Relaxed surfaces of TiW3N4 (Pm-3m)

Miller indices refer to the conventional cell with roughly a = 4.3 Å. A slab's termination, or an adsorbate's site, needn't be the most stable one. Unless it was free, the lattice is the bulk crystal's, which may come from another functional.

A (221) slab (20 N, 5 Ti and 15 W atoms), relaxed in RPBE with the first 20 atoms held:
40
Lattice="6.1439 0 0 3.0719 9.2158 0 0 0 21.9806" pbc="T T F"
N 1.536 3.584 9.542
N 4.608 3.584 9.542
W 3.072 8.192 9.542
Ti 6.144 8.192 9.542
N 3.072 1.024 10.266
N 6.144 1.024 10.266
W 4.608 5.632 10.266
W 7.68 5.632 10.266
Ti 3.072 3.072 10.99
W 6.144 3.072 10.99
N 4.608 7.68 10.99
N 7.68 7.68 10.99
W 1.536 0.512 11.714
W 4.608 0.512 11.714
N 3.072 5.12 11.714
N 6.144 5.12 11.714
N 1.536 2.56 12.438
N 4.608 2.56 12.438
Ti 3.072 7.168 12.438
W 6.144 7.168 12.438
N 3.072 2.391 7.417
N 6.144 2.178 7.545
Ti 6.144 4.331 8.398
W 3.072 4.427 8.443
N 4.552 8.959 8.378
N 7.736 8.959 8.378
W 1.605 1.635 8.453
W 4.539 1.635 8.453
N 3.072 6.348 8.742
N 6.144 6.277 8.941
W 4.596 4.754 13.145
W 7.692 4.754 13.145
N 6.144 0.05 13.225
W 3.072 1.834 13.7
Ti 6.144 2.101 13.66
N 4.604 6.539 13.963
N 7.684 6.539 13.963
W 4.659 8.549 14.233
W 7.628 8.549 14.233
N 3.072 0.397 15.088

A (221) slab (20 N, 5 Ti and 15 W atoms), relaxed in RPBE with the first 22 atoms held:
40
Lattice="6.1439 0 0 3.0719 9.2158 0 0 0 21.9806" pbc="T T F"
N 3.072 0.397 5.642
W 4.659 8.549 6.498
W 7.628 8.549 6.498
N 4.604 6.539 6.768
N 7.684 6.539 6.768
W 3.072 1.834 7.031
Ti 6.144 2.101 7.071
N 6.144 0.05 7.505
W 4.596 4.754 7.586
W 7.692 4.754 7.586
N 1.536 2.56 8.292
N 4.608 2.56 8.292
Ti 3.072 7.168 8.292
W 6.144 7.168 8.292
W 1.536 0.512 9.016
W 4.608 0.512 9.016
N 3.072 5.12 9.016
N 6.144 5.12 9.016
Ti 3.072 3.072 9.74
W 6.144 3.072 9.74
N 4.608 7.68 9.74
N 7.68 7.68 9.74
N 3.072 1.039 10.507
N 6.144 1.063 10.47
W 4.478 5.639 10.629
W 7.81 5.639 10.629
N 1.532 3.451 11.17
N 4.612 3.451 11.17
Ti 6.144 7.952 11.264
W 3.072 7.917 11.398
N 6.144 6.121 11.896
W 1.581 1.456 12.244
W 4.563 1.456 12.244
W 3.072 4.249 12.377
Ti 6.144 4.174 12.356
N 3.072 6.177 12.353
N 4.554 8.794 12.422
N 7.734 8.794 12.422
N 6.144 2.03 13.177
N 3.072 2.188 13.259

A (221) slab with C added as an adsorbate (1 C, 20 N, 5 Ti and 15 W atoms), relaxed in RPBE with the first 22 atoms held:
41
Lattice="6.1439 0 0 3.0719 9.2158 0 0 0 21.9806" pbc="T T F"
N 3.072 2.391 6.167
N 6.144 2.178 6.295
Ti 6.144 4.331 7.148
N 4.552 8.959 7.128
N 7.736 8.959 7.128
W 1.605 1.635 7.203
W 4.539 1.635 7.203
W 3.072 4.427 7.193
N 3.072 6.348 7.492
N 6.144 6.277 7.691
N 1.536 3.584 8.292
N 4.608 3.584 8.292
W 3.072 8.192 8.292
Ti 6.144 8.192 8.292
N 3.072 1.024 9.016
N 6.144 1.024 9.016
W 4.608 5.632 9.016
W 7.68 5.632 9.016
Ti 3.072 3.072 9.74
W 6.144 3.072 9.74
N 4.608 7.68 9.74
N 7.68 7.68 9.74
N 6.143 5.162 10.518
W 1.657 0.663 10.554
W 4.488 0.661 10.553
N 3.073 5.144 10.597
N 1.571 2.762 11.174
N 4.572 2.761 11.173
Ti 3.073 7.215 11.215
W 6.144 7.357 11.178
N 6.144 0.11 11.805
W 1.674 4.925 12.135
W 4.471 4.927 12.135
Ti 6.144 2.133 12.326
W 3.073 2 12.609
N 4.631 6.756 12.76
N 7.659 6.755 12.758
W 4.641 8.746 13.012
W 7.648 8.745 13.012
C 3.073 4.038 13.28
N 3.073 0.513 13.918

A (221) slab with C added as an adsorbate (1 C, 20 N, 5 Ti and 15 W atoms), relaxed in RPBE with the first 22 atoms held:
41
Lattice="6.1439 0 0 3.0719 9.2158 0 0 0 21.9806" pbc="T T F"
N 3.072 0.397 5.642
W 4.659 8.549 6.498
W 7.628 8.549 6.498
N 4.604 6.539 6.768
N 7.684 6.539 6.768
W 3.072 1.834 7.031
Ti 6.144 2.101 7.071
N 6.144 0.05 7.505
W 4.596 4.754 7.586
W 7.692 4.754 7.586
N 1.536 2.56 8.292
N 4.608 2.56 8.292
Ti 3.072 7.168 8.292
W 6.144 7.168 8.292
W 1.536 0.512 9.016
W 4.608 0.512 9.016
N 3.072 5.12 9.016
N 6.144 5.12 9.016
Ti 3.072 3.072 9.74
W 6.144 3.072 9.74
N 4.608 7.68 9.74
N 7.68 7.68 9.74
N 3.064 1.008 10.514
N 6.128 1.157 10.501
W 4.522 5.753 10.631
W 7.951 5.856 10.782
N 4.68 3.567 11.128
N 1.592 3.675 11.141
Ti 6.049 8.005 11.219
N 6.207 6.076 11.795
W 4.75 1.128 12.183
W 1.727 1.315 12.196
W 3.26 4.37 12.428
Ti 6.105 4.104 12.495
N 7.884 8.567 12.632
N 4.567 8.691 12.606
W 3.265 7.206 12.654
N 6.229 1.985 13.076
N 3.229 2.095 13.062
C 4.795 4.913 13.927
N 3.864 5.791 13.937

A (221) slab (20 N, 5 Ti and 15 W atoms), relaxed in RPBE with the first 22 atoms held:
40
Lattice="6.1439 0 0 3.0719 9.2158 0 0 0 21.9806" pbc="T T F"
N 3.072 0.397 5.642
W 4.659 8.549 6.498
W 7.628 8.549 6.498
N 4.604 6.539 6.768
N 7.684 6.539 6.768
W 3.072 1.834 7.031
Ti 6.144 2.101 7.071
N 6.144 0.05 7.505
W 4.596 4.754 7.586
W 7.692 4.754 7.586
N 1.536 2.56 8.292
N 4.608 2.56 8.292
Ti 3.072 7.168 8.292
W 6.144 7.168 8.292
W 1.536 0.512 9.016
W 4.608 0.512 9.016
N 3.072 5.12 9.016
N 6.144 5.12 9.016
Ti 3.072 3.072 9.74
W 6.144 3.072 9.74
N 4.608 7.68 9.74
N 7.68 7.68 9.74
N 3.044 1.009 10.525
N 6.125 1.157 10.489
W 4.507 5.767 10.664
W 7.97 5.824 10.716
N 1.587 3.623 11.136
N 4.636 3.601 11.123
Ti 6.108 7.973 11.243
N 6.233 6.059 11.862
W 4.781 1.161 12.159
W 1.782 1.302 12.234
Ti 6.205 4.114 12.328
W 3.176 4.353 12.505
W 3.284 7.216 12.649
N 7.928 8.597 12.594
N 4.64 8.685 12.673
N 6.267 2.008 13.061
N 3.25 2.145 13.091
N 3.259 5.737 13.801

A (221) slab (20 N, 5 Ti and 15 W atoms), relaxed in RPBE with the first 22 atoms held:
40
Lattice="6.1439 0 0 3.0719 9.2158 0 0 0 21.9806" pbc="T T F"
N 3.072 2.391 6.167
N 6.144 2.178 6.295
Ti 6.144 4.331 7.148
N 4.552 8.959 7.128
N 7.736 8.959 7.128
W 1.605 1.635 7.203
W 4.539 1.635 7.203
W 3.072 4.427 7.193
N 3.072 6.348 7.492
N 6.144 6.277 7.691
N 1.536 3.584 8.292
N 4.608 3.584 8.292
W 3.072 8.192 8.292
Ti 6.144 8.192 8.292
N 3.072 1.024 9.016
N 6.144 1.024 9.016
W 4.608 5.632 9.016
W 7.68 5.632 9.016
Ti 3.072 3.072 9.74
W 6.144 3.072 9.74
N 4.608 7.68 9.74
N 7.68 7.68 9.74
N 6.144 5.184 10.533
W 1.658 0.63 10.561
W 4.488 0.63 10.561
N 3.072 5.107 10.586
N 1.587 2.731 11.192
N 4.555 2.73 11.191
Ti 3.071 7.19 11.182
W 6.145 7.319 11.191
N 6.145 0.088 11.815
W 4.63 4.89 11.961
W 7.659 4.89 11.962
Ti 6.144 2.149 12.359
W 3.071 1.958 12.543
N 4.607 6.668 12.754
N 7.682 6.668 12.754
W 4.632 8.68 13.004
W 7.657 8.679 13.004
N 3.073 0.489 13.876

A (221) slab with O added as an adsorbate (20 N, 1 O, 5 Ti and 15 W atoms), relaxed in RPBE with the first 22 atoms held:
41
Lattice="6.1439 0 0 3.0719 9.2158 0 0 0 21.9806" pbc="T T F"
N 3.072 2.391 6.167
N 6.144 2.178 6.295
Ti 6.144 4.331 7.148
N 4.552 8.959 7.128
N 7.736 8.959 7.128
W 1.605 1.635 7.203
W 4.539 1.635 7.203
W 3.072 4.427 7.193
N 3.072 6.348 7.492
N 6.144 6.277 7.691
N 1.536 3.584 8.292
N 4.608 3.584 8.292
W 3.072 8.192 8.292
Ti 6.144 8.192 8.292
N 3.072 1.024 9.016
N 6.144 1.024 9.016
W 4.608 5.632 9.016
W 7.68 5.632 9.016
Ti 3.072 3.072 9.74
W 6.144 3.072 9.74
N 4.608 7.68 9.74
N 7.68 7.68 9.74
N 6.144 5.161 10.435
W 1.646 0.64 10.541
W 4.497 0.638 10.541
N 3.072 5.108 10.61
N 1.554 2.76 11.193
N 4.591 2.758 11.192
Ti 3.072 7.153 11.237
W 6.142 7.347 11.231
N 6.144 0.061 11.779
W 1.803 4.806 12.241
W 4.342 4.807 12.24
Ti 6.145 2.216 12.442
W 3.073 1.95 12.5
N 4.626 6.7 12.692
N 7.663 6.7 12.691
W 4.627 8.726 12.998
W 7.661 8.726 12.999
O 6.145 4.042 13.16
N 3.073 0.517 13.875

A (221) slab with O added as an adsorbate (20 N, 1 O, 5 Ti and 15 W atoms), relaxed in RPBE with the first 22 atoms held:
41
Lattice="6.1439 0 0 3.0719 9.2158 0 0 0 21.9806" pbc="T T F"
N 3.072 0.397 5.642
W 4.659 8.549 6.498
W 7.628 8.549 6.498
N 4.604 6.539 6.768
N 7.684 6.539 6.768
W 3.072 1.834 7.031
Ti 6.144 2.101 7.071
N 6.144 0.05 7.505
W 4.596 4.754 7.586
W 7.692 4.754 7.586
N 1.536 2.56 8.292
N 4.608 2.56 8.292
Ti 3.072 7.168 8.292
W 6.144 7.168 8.292
W 1.536 0.512 9.016
W 4.608 0.512 9.016
N 3.072 5.12 9.016
N 6.144 5.12 9.016
Ti 3.072 3.072 9.74
W 6.144 3.072 9.74
N 4.608 7.68 9.74
N 7.68 7.68 9.74
N 3.108 1.031 10.502
N 6.151 1.07 10.479
W 4.524 5.568 10.619
W 7.894 5.623 10.63
N 4.602 3.401 11.183
N 1.581 3.525 11.169
Ti 6.16 7.878 11.242
W 3.029 7.845 11.335
N 6.189 6.066 11.878
W 4.554 1.336 12.241
W 1.567 1.35 12.16
N 3.068 6.136 12.288
Ti 6.13 4.177 12.434
N 4.566 8.733 12.393
N 7.721 8.703 12.438
W 3.305 4.218 12.616
N 6.15 1.955 13.102
N 3.053 2.104 13.193
O 4.641 4.403 13.848

A (221) slab with O added as an adsorbate (20 N, 1 O, 5 Ti and 15 W atoms), relaxed in RPBE with the first 22 atoms held:
41
Lattice="6.1439 0 0 3.0719 9.2158 0 0 0 21.9806" pbc="T T F"
N 3.072 2.391 6.167
N 6.144 2.178 6.295
Ti 6.144 4.331 7.148
N 4.552 8.959 7.128
N 7.736 8.959 7.128
W 1.605 1.635 7.203
W 4.539 1.635 7.203
W 3.072 4.427 7.193
N 3.072 6.348 7.492
N 6.144 6.277 7.691
N 1.536 3.584 8.292
N 4.608 3.584 8.292
W 3.072 8.192 8.292
Ti 6.144 8.192 8.292
N 3.072 1.024 9.016
N 6.144 1.024 9.016
W 4.608 5.632 9.016
W 7.68 5.632 9.016
Ti 3.072 3.072 9.74
W 6.144 3.072 9.74
N 4.608 7.68 9.74
N 7.68 7.68 9.74
N 6.145 5.202 10.495
W 1.665 0.635 10.576
W 4.481 0.636 10.576
N 3.072 5.097 10.611
N 1.58 2.72 11.176
N 4.564 2.721 11.177
Ti 3.073 7.181 11.164
W 6.143 7.308 11.189
N 6.144 0.079 11.795
W 4.703 4.924 12.038
W 7.586 4.925 12.04
Ti 6.144 2.141 12.339
W 3.071 1.939 12.589
N 4.629 6.703 12.79
N 7.66 6.704 12.789
W 4.624 8.699 13.016
W 7.664 8.7 13.015
O 3.072 4.041 13.059
N 3.072 0.477 13.91

A (221) slab (20 N, 5 Ti and 15 W atoms), relaxed in RPBE with the first 22 atoms held:
40
Lattice="6.1439 0 0 3.0719 9.2158 0 0 0 21.9806" pbc="T T F"
N 3.072 2.391 6.167
N 6.144 2.178 6.295
Ti 6.144 4.331 7.148
N 4.552 8.959 7.128
N 7.736 8.959 7.128
W 1.605 1.635 7.203
W 4.539 1.635 7.203
W 3.072 4.427 7.193
N 3.072 6.348 7.492
N 6.144 6.277 7.691
N 1.536 3.584 8.292
N 4.608 3.584 8.292
W 3.072 8.192 8.292
Ti 6.144 8.192 8.292
N 3.072 1.024 9.016
N 6.144 1.024 9.016
W 4.608 5.632 9.016
W 7.68 5.632 9.016
Ti 3.072 3.072 9.74
W 6.144 3.072 9.74
N 4.608 7.68 9.74
N 7.68 7.68 9.74
N 6.149 5.162 10.465
W 1.644 0.623 10.553
W 4.498 0.626 10.553
N 3.075 5.127 10.568
N 1.545 2.752 11.201
N 4.599 2.759 11.203
Ti 3.071 7.181 11.187
W 6.14 7.329 11.251
N 6.143 0.1 11.858
W 1.814 4.759 12.167
W 4.317 4.757 12.177
Ti 6.143 2.121 12.399
W 3.071 1.976 12.522
N 4.631 6.646 12.685
N 7.651 6.648 12.682
W 4.647 8.686 13.003
W 7.638 8.685 13.002
N 3.071 0.49 13.872

A (221) slab (24 N, 6 Ti and 18 W atoms), relaxed in r2SCAN with the first 20 atoms held:
48
Lattice="6.0885 0 0 3.0443 9.1328 0 0 0 23.3505" pbc="T T F"
N 3.044 1.015 10.24
N 6.089 1.015 10.24
W 4.566 5.581 10.24
W 7.611 5.581 10.24
Ti 3.044 3.044 10.958
W 6.089 3.044 10.958
N 4.566 7.611 10.958
N 7.611 7.611 10.958
W 1.522 0.507 11.675
W 4.566 0.507 11.675
N 3.044 5.074 11.675
N 6.089 5.074 11.675
N 1.522 2.537 12.393
N 4.566 2.537 12.393
Ti 3.044 7.103 12.393
W 6.089 7.103 12.393
N 0 0 13.11
N 3.044 0 13.11
W 1.522 4.566 13.11
W 4.566 4.566 13.11
N 6.089 2.113 7.156
N 3.044 2.241 7.216
W 1.523 1.523 8.084
W 4.565 1.523 8.084
N 4.481 8.773 8.289
N 7.696 8.773 8.289
Ti 6.089 4.189 8.429
W 3.044 4.146 8.574
N 3.044 6.103 8.734
N 6.089 6.13 8.929
N 1.45 3.002 9.399
N 4.639 3.002 9.399
W 3.044 7.95 9.413
Ti 6.089 8.095 9.402
Ti 6.089 2.029 13.685
W 3.044 2.114 13.803
N 4.61 6.724 13.813
N 7.568 6.724 13.813
W 4.574 8.994 14.509
W 7.603 8.994 14.509
W 3.044 6.089 14.952
Ti 6.089 6.137 15.066
N 1.495 1.668 15.273
N 4.594 1.668 15.273
W 1.545 3.665 15.604
W 4.544 3.665 15.604
N 3.044 4.665 16.335
N 6.089 4.431 16.399

A (221) slab (24 N, 6 Ti and 18 W atoms), relaxed in r2SCAN with the first 26 atoms held:
48
Lattice="6.0885 0 0 3.0443 9.1328 0 0 0 23.3505" pbc="T T F"
N 6.089 2.113 5.906
N 3.044 2.241 5.966
W 1.523 1.523 6.834
W 4.565 1.523 6.834
N 4.481 8.773 7.039
N 7.696 8.773 7.039
Ti 6.089 4.189 7.179
W 3.044 4.146 7.324
N 3.044 6.103 7.484
N 6.089 6.13 7.679
N 1.45 3.002 8.149
N 4.639 3.002 8.149
W 3.044 7.95 8.163
Ti 6.089 8.095 8.152
N 3.044 1.015 8.99
N 6.089 1.015 8.99
W 4.566 5.581 8.99
W 7.611 5.581 8.99
Ti 3.044 3.044 9.708
W 6.089 3.044 9.708
N 4.566 7.611 9.708
N 7.611 7.611 9.708
W 1.522 0.507 10.425
W 4.566 0.507 10.425
N 3.044 5.074 10.425
N 6.089 5.074 10.425
N 1.543 2.581 11.121
N 4.546 2.581 11.121
W 6.089 7.566 11.11
Ti 3.044 7.019 11.196
N 6.089 0.016 11.87
N 3.044 0.247 12.036
W 4.581 4.578 12.022
W 7.597 4.578 12.022
Ti 6.089 2.068 12.458
N 4.648 6.729 12.524
N 7.529 6.729 12.524
W 3.044 2.318 12.682
W 4.326 8.788 13.439
W 7.851 8.788 13.439
W 3.044 6.164 13.77
N 1.52 1.643 13.95
N 4.568 1.643 13.95
Ti 6.089 6.175 13.867
W 1.553 3.659 14.462
W 4.536 3.659 14.462
N 6.089 4.543 15.165
N 3.044 4.708 15.169

A (221) slab (24 N, 6 Ti and 18 W atoms), relaxed in r2SCAN with the first 26 atoms held:
48
Lattice="6.0885 0 0 3.0443 9.1328 0 0 0 23.3505" pbc="T T F"
N 6.089 4.431 5.702
N 3.044 4.665 5.765
W 1.545 3.665 6.496
W 4.544 3.665 6.496
N 1.495 1.668 6.827
N 4.594 1.668 6.827
Ti 6.089 6.137 7.035
W 3.044 6.089 7.149
W 4.574 8.994 7.591
W 7.603 8.994 7.591
W 3.044 2.114 8.297
N 4.61 6.724 8.288
N 7.568 6.724 8.288
Ti 6.089 2.029 8.415
N 0 0 8.99
N 3.044 0 8.99
W 1.522 4.566 8.99
W 4.566 4.566 8.99
N 1.522 2.537 9.708
N 4.566 2.537 9.708
Ti 3.044 7.103 9.708
W 6.089 7.103 9.708
W 1.522 0.507 10.425
W 4.566 0.507 10.425
N 3.044 5.074 10.425
N 6.089 5.074 10.425
Ti 3.044 3.052 11.307
N 4.512 7.658 11.252
N 7.665 7.658 11.252
W 6.089 3.167 11.473
N 3.044 0.89 11.623
N 6.089 1.038 11.588
W 4.438 5.613 11.973
W 7.739 5.613 11.973
Ti 6.089 8.078 12.768
N 1.497 2.843 12.924
N 4.592 2.843 12.924
W 3.044 7.936 12.851
N 6.089 6.135 13.192
N 3.044 6.139 13.614
W 3.044 4.153 13.679
Ti 6.089 4.224 13.794
N 4.48 8.928 13.878
N 7.697 8.928 13.878
W 1.524 1.604 14.399
W 4.565 1.604 14.399
N 3.044 2.249 15.308
N 6.089 2.244 15.278

A (221) slab with F added as an adsorbate (1 F, 24 N, 6 Ti and 18 W atoms), relaxed in r2SCAN with the first 26 atoms held:
49
Lattice="6.0885 0 0 3.0443 9.1328 0 0 0 23.3505" pbc="T T F"
N 6.089 2.113 5.906
N 3.044 2.241 5.966
W 1.523 1.523 6.834
W 4.565 1.523 6.834
N 4.481 8.773 7.039
N 7.696 8.773 7.039
Ti 6.089 4.189 7.179
W 3.044 4.146 7.324
N 3.044 6.103 7.484
N 6.089 6.13 7.679
N 1.45 3.002 8.149
N 4.639 3.002 8.149
W 3.044 7.95 8.163
Ti 6.089 8.095 8.152
N 3.044 1.015 8.99
N 6.089 1.015 8.99
W 4.566 5.581 8.99
W 7.611 5.581 8.99
Ti 3.044 3.044 9.708
W 6.089 3.044 9.708
N 4.566 7.611 9.708
N 7.611 7.611 9.708
W 1.522 0.507 10.425
W 4.566 0.507 10.425
N 3.044 5.074 10.425
N 6.089 5.074 10.425
N 4.53 2.547 11.113
N 1.567 2.572 11.091
Ti 3.044 7.113 11.113
W 6.038 7.479 11.216
N 3.201 9.085 11.822
W 1.506 4.507 11.955
W 4.562 4.469 12.019
W 2.989 1.755 12.418
Ti 6.143 1.923 12.393
N 4.595 6.548 12.51
N 7.523 6.604 12.523
N 5.778 8.782 12.843
W 7.802 8.772 13.1
N 4.603 1.533 13.844
N 1.54 1.737 13.84
W 3.02 5.972 13.79
Ti 6.086 5.949 13.873
W 4.367 8.2 14.092
W 4.511 3.491 14.349
W 1.511 3.599 14.376
N 3.058 4.491 15.15
N 6.028 4.265 15.171
F 4.455 8.641 15.871

A (221) slab (24 N, 6 Ti and 18 W atoms), relaxed in r2SCAN with the first 26 atoms held:
48
Lattice="6.0885 0 0 3.0443 9.1328 0 0 0 23.3505" pbc="T T F"
N 6.089 2.113 5.906
N 3.044 2.241 5.966
W 1.523 1.523 6.834
W 4.565 1.523 6.834
N 4.481 8.773 7.039
N 7.696 8.773 7.039
Ti 6.089 4.189 7.179
W 3.044 4.146 7.324
N 3.044 6.103 7.484
N 6.089 6.13 7.679
N 1.45 3.002 8.149
N 4.639 3.002 8.149
W 3.044 7.95 8.163
Ti 6.089 8.095 8.152
N 3.044 1.015 8.99
N 6.089 1.015 8.99
W 4.566 5.581 8.99
W 7.611 5.581 8.99
Ti 3.044 3.044 9.708
W 6.089 3.044 9.708
N 4.566 7.611 9.708
N 7.611 7.611 9.708
W 1.522 0.507 10.425
W 4.566 0.507 10.425
N 3.044 5.074 10.425
N 6.089 5.074 10.425
Ti 3.044 7.082 10.97
N 1.536 2.591 11.07
N 4.553 2.59 11.071
W 6.089 7.373 11.202
N 3.045 9 11.889
W 1.521 4.491 12.006
W 4.569 4.49 12.005
W 3.045 1.901 12.367
Ti 6.089 1.919 12.352
N 4.631 6.628 12.501
N 7.547 6.628 12.501
W 4.716 8.767 13.171
W 7.467 8.767 13.17
W 3.045 5.893 13.691
N 1.537 1.562 13.81
N 4.553 1.561 13.809
Ti 6.089 6.11 13.935
W 1.549 3.512 14.356
W 4.54 3.512 14.355
N 6.09 8.01 14.42
N 3.045 4.558 15.099
N 6.089 4.222 15.178

A (221) slab with H2O added as an adsorbate (2 H, 24 N, 1 O, 6 Ti and 18 W atoms), relaxed in r2SCAN with the first 26 atoms held:
51
Lattice="6.0885 0 0 3.0443 9.1328 0 0 0 23.3505" pbc="T T F"
N 6.089 4.431 5.702
N 3.044 4.665 5.765
W 1.545 3.665 6.496
W 4.544 3.665 6.496
N 1.495 1.668 6.827
N 4.594 1.668 6.827
Ti 6.089 6.137 7.035
W 3.044 6.089 7.149
W 4.574 8.994 7.591
W 7.603 8.994 7.591
W 3.044 2.114 8.297
N 4.61 6.724 8.288
N 7.568 6.724 8.288
Ti 6.089 2.029 8.415
N 0 0 8.99
N 3.044 0 8.99
W 1.522 4.566 8.99
W 4.566 4.566 8.99
N 1.522 2.537 9.708
N 4.566 2.537 9.708
Ti 3.044 7.103 9.708
W 6.089 7.103 9.708
W 1.522 0.507 10.425
W 4.566 0.507 10.425
N 3.044 5.074 10.425
N 6.089 5.074 10.425
W 6.075 2.664 11.223
Ti 3.068 3.098 11.223
N 4.512 7.634 11.158
N 7.628 7.56 11.229
N 3.037 0.964 11.684
W 7.846 5.511 12.026
W 4.523 5.584 11.964
N 5.569 0.949 12.3
N 1.389 3.491 12.467
N 4.677 3.525 12.478
W 3.088 7.749 12.827
Ti 6.084 7.799 12.764
W 1.557 1.37 13.1
N 6.171 5.953 13.269
N 3.197 5.998 13.654
N 4.564 8.643 13.742
W 3.2 4.035 13.789
Ti 6.136 4.103 13.88
W 4.755 1.098 14.088
N 7.604 8.408 14.06
N 3.154 1.988 14.338
N 6.329 2.005 14.754
O 1.633 4.326 15.215
H 0.753 2.025 15.629
H 7.8 5.219 15.568

A (221) slab with NH3 added as an adsorbate (3 H, 25 N, 6 Ti and 18 W atoms), relaxed in r2SCAN with the first 26 atoms held:
52
Lattice="6.0885 0 0 3.0443 9.1328 0 0 0 23.3505" pbc="T T F"
N 6.089 4.431 5.702
N 3.044 4.665 5.765
W 1.545 3.665 6.496
W 4.544 3.665 6.496
N 1.495 1.668 6.827
N 4.594 1.668 6.827
Ti 6.089 6.137 7.035
W 3.044 6.089 7.149
W 4.574 8.994 7.591
W 7.603 8.994 7.591
W 3.044 2.114 8.297
N 4.61 6.724 8.288
N 7.568 6.724 8.288
Ti 6.089 2.029 8.415
N 0 0 8.99
N 3.044 0 8.99
W 1.522 4.566 8.99
W 4.566 4.566 8.99
N 1.522 2.537 9.708
N 4.566 2.537 9.708
Ti 3.044 7.103 9.708
W 6.089 7.103 9.708
W 1.522 0.507 10.425
W 4.566 0.507 10.425
N 3.044 5.074 10.425
N 6.089 5.074 10.425
N 4.597 7.526 11.142
N 7.563 7.497 11.153
Ti 3.053 3.058 11.257
W 6.092 3.232 11.47
N 3.04 0.921 11.607
N 6.086 1.214 11.625
W 4.559 5.523 12.015
W 7.629 5.514 12.016
W 3.038 8.439 12.371
Ti 6.258 8.25 12.715
N 1.579 2.927 12.907
N 4.523 2.928 12.91
N 3.051 6.247 13.113
N 6.089 6.171 13.194
N 4.551 9.071 13.722
W 3.057 4.245 13.779
Ti 6.096 4.181 13.813
N 7.705 9.042 13.821
W 1.546 1.674 14.378
W 4.584 1.697 14.401
N 6.111 2.322 15.294
N 3.062 2.359 15.288
N 3.076 5.438 15.681
H 2.262 6.045 15.702
H 3.883 6.054 15.675
H 3.092 4.866 16.519

A (221) slab with NH3 added as an adsorbate (3 H, 25 N, 6 Ti and 18 W atoms), relaxed in r2SCAN with the first 26 atoms held:
52
Lattice="6.0885 0 0 3.0443 9.1328 0 0 0 23.3505" pbc="T T F"
N 6.089 2.113 5.906
N 3.044 2.241 5.966
W 1.523 1.523 6.834
W 4.565 1.523 6.834
N 4.481 8.773 7.039
N 7.696 8.773 7.039
Ti 6.089 4.189 7.179
W 3.044 4.146 7.324
N 3.044 6.103 7.484
N 6.089 6.13 7.679
N 1.45 3.002 8.149
N 4.639 3.002 8.149
W 3.044 7.95 8.163
Ti 6.089 8.095 8.152
N 3.044 1.015 8.99
N 6.089 1.015 8.99
W 4.566 5.581 8.99
W 7.611 5.581 8.99
Ti 3.044 3.044 9.708
W 6.089 3.044 9.708
N 4.566 7.611 9.708
N 7.611 7.611 9.708
W 1.522 0.507 10.425
W 4.566 0.507 10.425
N 3.044 5.074 10.425
N 6.089 5.074 10.425
N 1.533 2.568 11.108
N 4.529 2.571 11.093
Ti 3.062 7.31 11.126
W 6.076 7.451 11.195
W 1.535 4.502 12.017
W 4.564 4.506 11.973
N 8.721 8.971 12.23
W 3.052 1.822 12.399
Ti 6.016 1.869 12.4
N 4.608 6.623 12.525
N 7.549 6.558 12.501
N 6.353 8.856 12.663
W 4.431 8.797 13.162
W 3.039 5.999 13.791
N 1.481 1.564 13.865
N 4.515 1.691 13.884
Ti 6.068 5.979 13.854
W 7.764 8.284 13.921
W 1.556 3.54 14.342
W 4.525 3.583 14.367
N 6.094 4.242 15.18
N 3.017 4.553 15.165
H 4.883 0.755 16.036
N 7.96 8.869 16.03
H 8.857 8.561 16.39
H 7.22 8.504 16.62

A (221) slab with NH3 added as an adsorbate (3 H, 25 N, 6 Ti and 18 W atoms), relaxed in r2SCAN with the first 26 atoms held:
52
Lattice="6.0885 0 0 3.0443 9.1328 0 0 0 23.3505" pbc="T T F"
N 6.089 4.431 5.702
N 3.044 4.665 5.765
W 1.545 3.665 6.496
W 4.544 3.665 6.496
N 1.495 1.668 6.827
N 4.594 1.668 6.827
Ti 6.089 6.137 7.035
W 3.044 6.089 7.149
W 4.574 8.994 7.591
W 7.603 8.994 7.591
W 3.044 2.114 8.297
N 4.61 6.724 8.288
N 7.568 6.724 8.288
Ti 6.089 2.029 8.415
N 0 0 8.99
N 3.044 0 8.99
W 1.522 4.566 8.99
W 4.566 4.566 8.99
N 1.522 2.537 9.708
N 4.566 2.537 9.708
Ti 3.044 7.103 9.708
W 6.089 7.103 9.708
W 1.522 0.507 10.425
W 4.566 0.507 10.425
N 3.044 5.074 10.425
N 6.089 5.074 10.425
N 4.511 7.657 11.147
W 6.075 2.66 11.195
Ti 3.001 3.066 11.197
N 7.635 7.559 11.244
N 3.034 0.967 11.7
W 4.504 5.638 11.95
W 7.835 5.499 12.027
N 5.552 0.99 12.303
N 4.65 3.582 12.4
N 1.353 3.507 12.51
Ti 6.066 7.811 12.771
W 3.064 7.716 12.872
W 1.503 1.38 13.099
N 6.154 5.938 13.242
W 3.217 3.908 13.684
N 3.141 5.919 13.669
N 4.545 8.63 13.742
Ti 6.067 4.038 13.87
W 4.698 1.138 14.109
N 7.645 8.394 14.053
N 3.061 2.046 14.418
N 6.198 2.042 14.658
H 7.364 5.631 15.742
N 6.802 4.789 15.835
H 5.944 5.053 16.316
H 7.285 4.111 16.416

A (221) slab (24 N, 6 Ti and 18 W atoms), relaxed in r2SCAN with the first 26 atoms held:
48
Lattice="6.0885 0 0 3.0443 9.1328 0 0 0 23.3505" pbc="T T F"
N 6.089 4.431 5.702
N 3.044 4.665 5.765
W 1.545 3.665 6.496
W 4.544 3.665 6.496
N 1.495 1.668 6.827
N 4.594 1.668 6.827
Ti 6.089 6.137 7.035
W 3.044 6.089 7.149
W 4.574 8.994 7.591
W 7.603 8.994 7.591
W 3.044 2.114 8.297
N 4.61 6.724 8.288
N 7.568 6.724 8.288
Ti 6.089 2.029 8.415
N 0 0 8.99
N 3.044 0 8.99
W 1.522 4.566 8.99
W 4.566 4.566 8.99
N 1.522 2.537 9.708
N 4.566 2.537 9.708
Ti 3.044 7.103 9.708
W 6.089 7.103 9.708
W 1.522 0.507 10.425
W 4.566 0.507 10.425
N 3.044 5.074 10.425
N 6.089 5.074 10.425
N 4.59 7.539 11.137
N 7.56 7.516 11.151
Ti 3.053 3.09 11.318
W 6.093 3.233 11.477
N 3.043 0.927 11.61
N 6.087 1.205 11.614
W 4.583 5.532 12.006
W 7.607 5.524 12.008
W 3.036 8.448 12.371
Ti 6.257 8.269 12.759
N 1.491 2.899 12.942
N 4.613 2.9 12.95
N 3.05 6.148 13.175
N 6.09 6.194 13.182
W 3.058 4.187 13.691
N 4.564 9.066 13.711
N 7.724 9.054 13.821
Ti 6.096 4.231 13.854
W 1.554 1.664 14.407
W 4.58 1.694 14.444
N 6.118 2.259 15.336
N 3.058 2.458 15.268
